Relaxed structures: F-43m TmNiSb(110) on I-42d CuGaS2(110)

3 cells of TmNiSb(110) on 2 of CuGaS2(110), with [1-1-2] along [1-10]; the film is strained by −1.7% and −3.1% in the plane and +1.8% along its normal. The learned potential PET-MAD placed the film on the substrate, for up to three pairs of terminations. DFT then relaxed up to 6 Å on each side of the interface, with the rest of the substrate held and the rest of the film rigid, and the same atoms of each slab alone.

The interface (24 Cu, 24 Ga, 30 Ni, 48 S, 30 Sb and 30 Tm atoms), relaxed in r2SCAN+rVV10:
186
Lattice="4.3727 6.0972 0 -8.5019 6.0972 0 0 0 57.6" pbc="T T F"
S -3.189 2.337 6.925
S -5.254 8.434 6.925
S -7.486 5.406 7.249
S -1.048 5.406 7.249
Cu -1.369 3.237 7.778
Ga -5.573 6.471 7.77
Ga 0.864 6.471 7.77
Cu -3.434 9.334 7.778
Cu -6.149 8.968 8.947
Cu 0.289 8.968 8.947
S -4.242 5.25 9.125
S 2.195 5.25 9.125
Ga -2.126 6.092 9.122
Ga 4.312 6.092 9.122
S 0.088 2.283 9.157
S -1.976 8.38 9.157
S -3.174 2.287 10.991
Ga -1.013 3.061 11.001
S -7.455 5.346 11.008
S -1.018 5.346 11.008
Cu -5.294 6.093 10.986
Cu 1.143 6.093 10.986
S -5.239 8.384 10.991
Ga -3.078 9.158 11.001
Cu 0 0 12.877
S 0.029 2.285 12.879
Ga -4.251 3.049 12.877
Ga 2.186 3.049 12.877
S -4.22 5.337 12.875
S 2.218 5.337 12.875
Cu -2.065 6.097 12.877
S -2.035 8.382 12.879
S -3.187 2.288 14.755
Cu -1.032 3.049 14.753
S -1.003 5.334 14.751
Ga -5.283 6.097 14.753
Ga 1.154 6.097 14.753
S -5.252 8.385 14.755
Cu -3.097 9.146 14.753
S -3.067 11.431 14.751
Ga 0 0 16.629
S 0.031 2.288 16.627
Cu -4.251 3.049 16.629
Cu 2.186 3.049 16.629
S -4.221 5.334 16.63
S 2.216 5.334 16.63
Ga -2.065 6.097 16.629
S -2.033 8.385 16.627
Ga -1.032 3.049 18.504
S -7.438 5.337 18.506
S -1.001 5.337 18.506
Cu -5.283 6.097 18.504
Cu 1.154 6.097 18.504
S -5.254 8.382 18.503
S 1.183 8.382 18.503
Ga -3.097 9.146 18.504
Cu 0 0 20.38
S 0.029 2.285 20.382
Ga -4.251 3.049 20.38
Ga 2.186 3.049 20.38
S -4.22 5.337 20.378
S 2.218 5.337 20.378
Cu -2.065 6.097 20.38
S -2.035 8.382 20.382
S -3.187 2.288 22.258
Cu -1.032 3.049 22.256
S -1.003 5.334 22.254
Ga -5.283 6.097 22.256
Ga 1.154 6.097 22.256
S -5.252 8.385 22.258
Cu -3.097 9.146 22.256
S -3.067 11.431 22.254
Ga -0.029 0.065 24.093
Cu 2.106 3.08 24.078
S -4.155 5.303 24.066
S -2.01 8.386 24.079
S -0.033 2.339 24.184
S 2.216 5.359 24.18
Ga -1.988 6.105 24.174
Cu 0.149 9.112 24.178
Cu -5.32 6.234 25.782
S -7.428 5.374 25.936
Ga -3.188 9.142 25.872
S -0.818 5.364 26.034
Ga -1.151 3.093 26.077
S 1.115 8.326 26.079
S -5.355 8.513 26.056
Cu 1.391 6.034 26.321
S -3.887 5.383 27.423
Cu 4.194 6.194 27.585
S -2.221 8.586 27.787
Cu -1.815 6.331 27.878
S -0.214 2.295 28.023
Ga -4.252 3.111 28.066
Ga -5.283 7.2 28.097
S 2.337 5.241 28.299
Tm 2.296 7.565 29.808
Tm -4.693 9.662 29.771
Tm -3.525 5.493 30.069
Sb -0.668 6.526 30.243
Ni -5.717 7.155 30.321
Sb -6.373 4.634 30.386
Ni 1.431 5.022 30.353
Ni 0.098 9.03 30.351
Sb 0.886 2.634 30.473
Ni -0.775 1.998 32.343
Sb -2.903 3.491 32.411
Sb 2.846 5.555 32.386
Ni -2.199 6.062 32.43
Sb -4.291 7.63 32.398
Ni -3.543 10.133 32.432
Tm -0.061 4.591 32.531
Tm -7.152 6.557 32.545
Tm -1.393 8.575 32.487
Sb 0.656 2.524 34.708
Ni 1.411 5.066 34.71
Tm -3.58 5.561 34.663
Sb -0.73 6.59 34.729
Ni -5.716 7.092 34.717
Tm 2.184 7.591 34.658
Ni 0.038 9.117 34.707
Tm -4.951 9.633 34.674
Sb -2.095 10.631 34.718
Ni -0.79 2.006 36.927
Sb -2.912 3.532 36.926
Tm -0.015 4.547 36.927
Sb 2.837 5.564 36.926
Ni -2.167 6.071 36.927
Tm -7.141 6.58 36.927
Sb -4.288 7.596 36.926
Tm -1.391 8.612 36.927
Ni -3.543 10.135 36.927
Sb 0.651 2.515 39.17
Ni 1.396 5.054 39.172
Tm -3.578 5.563 39.172
Sb -0.726 6.58 39.17
Ni -5.73 7.087 39.172
Tm 2.171 7.596 39.172
Ni 0.019 9.119 39.172
Tm -4.954 9.628 39.172
Sb -2.102 10.645 39.17
Ni -0.79 2.006 41.416
Sb -2.912 3.532 41.415
Tm -0.015 4.547 41.416
Sb 2.837 5.564 41.415
Ni -2.167 6.071 41.416
Tm -7.141 6.58 41.416
Sb -4.288 7.596 41.415
Tm -1.391 8.612 41.416
Ni -3.543 10.135 41.416
Sb 0.651 2.515 43.66
Ni 1.396 5.054 43.661
Tm -3.578 5.563 43.661
Sb -0.726 6.58 43.66
Ni -5.73 7.087 43.661
Tm 2.171 7.596 43.661
Ni 0.019 9.119 43.661
Tm -4.954 9.628 43.661
Sb -2.102 10.645 43.66
Ni -0.79 2.006 45.905
Sb -2.912 3.532 45.904
Tm -0.015 4.547 45.906
Sb 2.837 5.564 45.904
Ni -2.167 6.071 45.905
Tm -7.141 6.58 45.906
Sb -4.288 7.596 45.904
Tm -1.391 8.612 45.906
Ni -3.543 10.135 45.905
Sb 0.661 2.52 48.203
Ni 1.371 5.042 48.188
Tm -3.576 5.56 48.181
Sb -0.716 6.585 48.203
Ni -5.755 7.074 48.188
Tm 2.173 7.592 48.181
Ni -0.006 9.106 48.188
Tm -4.952 9.625 48.181
Sb -2.092 10.65 48.203
Ni -0.845 1.982 50.292
Ni -2.222 6.047 50.292
Ni -3.598 10.111 50.292
Tm 0.031 4.562 50.51
Tm -7.094 6.595 50.51
Tm -1.345 8.627 50.51
Sb -2.868 3.553 50.561
Sb 2.882 5.585 50.561
Sb -4.244 7.618 50.561

The strained slab of F-43m TmNiSb(110) alone (30 Ni, 30 Sb and 30 Tm atoms), relaxed in r2SCAN+rVV10:
90
Lattice="4.3727 6.0972 0 -8.5019 6.0972 0 0 0 33.6" pbc="T T F"
Sb 0.674 2.556 6.622
Sb -0.703 6.621 6.622
Sb -2.079 10.686 6.622
Tm -3.557 5.595 6.755
Tm 2.192 7.627 6.755
Tm -4.934 9.66 6.755
Ni 1.392 5.077 6.933
Ni -5.734 7.109 6.933
Ni 0.015 9.142 6.933
Ni -0.806 2.02 8.985
Sb -2.868 3.57 8.968
Tm 0.015 4.578 8.962
Sb 2.881 5.603 8.968
Ni -2.182 6.085 8.985
Tm -7.111 6.61 8.962
Sb -4.244 7.635 8.968
Tm -1.362 8.643 8.962
Ni -3.559 10.15 8.985
Sb 0.671 2.546 11.213
Ni 1.429 5.09 11.218
Tm -3.559 5.594 11.21
Sb -0.705 6.611 11.213
Ni -5.696 7.122 11.218
Tm 2.19 7.626 11.21
Ni 0.053 9.154 11.218
Tm -4.935 9.659 11.21
Sb -2.082 10.676 11.213
Ni -0.763 2.039 13.449
Sb -2.884 3.565 13.448
Tm 0.013 4.581 13.449
Sb 2.865 5.598 13.448
Ni -2.139 6.104 13.449
Tm -7.113 6.613 13.449
Sb -4.261 7.63 13.448
Tm -1.364 8.646 13.449
Ni -3.516 10.169 13.449
Sb 0.678 2.549 15.693
Ni 1.423 5.088 15.694
Tm -3.55 5.597 15.694
Sb -0.698 6.614 15.693
Ni -5.702 7.12 15.694
Tm 2.199 7.629 15.694
Ni 0.047 9.153 15.694
Tm -4.927 9.662 15.694
Sb -2.074 10.679 15.693
Ni -0.763 2.039 17.938
Sb -2.884 3.565 17.937
Tm 0.013 4.581 17.939
Sb 2.865 5.598 17.937
Ni -2.139 6.104 17.938
Tm -7.113 6.613 17.939
Sb -4.261 7.63 17.937
Tm -1.364 8.646 17.939
Ni -3.516 10.169 17.938
Sb 0.678 2.549 20.182
Ni 1.423 5.088 20.183
Tm -3.55 5.597 20.183
Sb -0.698 6.614 20.182
Ni -5.702 7.12 20.183
Tm 2.199 7.629 20.183
Ni 0.047 9.153 20.183
Tm -4.927 9.662 20.183
Sb -2.074 10.679 20.182
Ni -0.763 2.039 22.427
Sb -2.884 3.565 22.426
Tm 0.013 4.581 22.428
Sb 2.865 5.598 22.426
Ni -2.139 6.104 22.427
Tm -7.113 6.613 22.428
Sb -4.261 7.63 22.426
Tm -1.364 8.646 22.428
Ni -3.516 10.169 22.427
Sb 0.689 2.554 24.725
Ni 1.398 5.075 24.71
Tm -3.548 5.593 24.703
Sb -0.688 6.619 24.725
Ni -5.727 7.107 24.71
Tm 2.201 7.626 24.703
Ni 0.022 9.14 24.71
Tm -4.925 9.658 24.703
Sb -2.064 10.683 24.725
Ni -0.818 2.015 26.814
Ni -2.194 6.08 26.814
Ni -3.571 10.145 26.814
Tm 0.059 4.596 27.033
Tm -7.067 6.628 27.033
Tm -1.318 8.661 27.033
Sb -2.84 3.587 27.083
Sb 2.909 5.619 27.083
Sb -4.216 7.651 27.083
